Relaxed surfaces of Mn2FeGe (F-43m)

Miller indices refer to the conventional cell with roughly a = 5.7 Å. A slab's termination, or an adsorbate's site, needn't be the most stable one. Unless it was free, the lattice is the bulk crystal's, which may come from another functional.

A (110) slab with N added as an adsorbate (8 Fe, 8 Ge, 16 Mn and 1 N atoms, net moment 1.6 μB), relaxed in RPBE with the first 16 atoms held:
33
Lattice="7.0302 0 0 -2.348 6.6338 0 0 0 20.3743" pbc="T T F"
Ge -0.124 2.371 5.607
Ge 2.217 5.688 5.607
Mn 2.301 0.737 5.781
Mn 2.212 3.195 5.828
Mn 4.642 4.054 5.781
Mn 4.553 6.512 5.828
Fe 4.616 1.525 5.998
Fe -0.074 4.842 5.998
Mn 3.604 0.111 7.811
Fe 1.247 1.768 7.846
Mn -1.085 3.428 7.811
Fe 3.588 5.085 7.846
Mn 5.972 0.938 7.962
Ge 3.597 2.623 7.975
Mn 1.283 4.255 7.962
Ge -1.092 5.939 7.975
Mn 2.486 0.908 9.9
Ge 0.082 2.611 9.88
Mn 4.777 4.287 9.915
Ge 2.423 5.965 9.861
Mn 0.083 0.135 10.085
Fe 4.786 1.805 10.068
Mn 2.396 3.425 10.104
Fe 0.072 5.054 10.064
Fe 1.254 1.526 11.903
Fe 3.377 4.98 11.851
Mn 1.16 6.512 12.048
Mn 5.634 3.396 12.08
Ge 3.465 2.41 12.237
Mn 5.937 0.875 12.304
Mn 1.071 4.01 12.266
Ge -1.282 5.782 12.264
N -0.033 2.473 12.85

A (110) slab (8 Fe, 8 Ge and 16 Mn atoms), relaxed in RPBE with the first 16 atoms held:
32
Lattice="7.0302 0 0 -2.348 6.6338 0 0 0 20.3743" pbc="T T F"
Ge -0.124 2.371 5.607
Ge 2.217 5.688 5.607
Mn 2.301 0.737 5.781
Mn 2.212 3.195 5.828
Mn 4.642 4.054 5.781
Mn 4.553 6.512 5.828
Fe 4.616 1.525 5.998
Fe -0.074 4.842 5.998
Mn 3.604 0.111 7.811
Fe 1.247 1.768 7.846
Mn -1.085 3.428 7.811
Fe 3.588 5.085 7.846
Mn 5.972 0.938 7.962
Ge 3.597 2.623 7.975
Mn 1.283 4.255 7.962
Ge -1.092 5.939 7.975
Mn 2.457 0.936 9.911
Ge 0.08 2.621 9.9
Mn 4.797 4.253 9.911
Ge 2.423 5.937 9.899
Fe 4.762 1.766 10.027
Fe 0.071 5.084 10.026
Mn 0.088 0.109 10.063
Mn 2.427 3.426 10.066
Fe 1.099 1.522 11.876
Fe 3.443 4.841 11.876
Mn 5.723 3.191 12.047
Mn 1.037 6.513 12.042
Mn 5.816 0.736 12.092
Mn 1.121 4.055 12.097
Ge 3.385 2.371 12.271
Ge -1.298 5.684 12.267
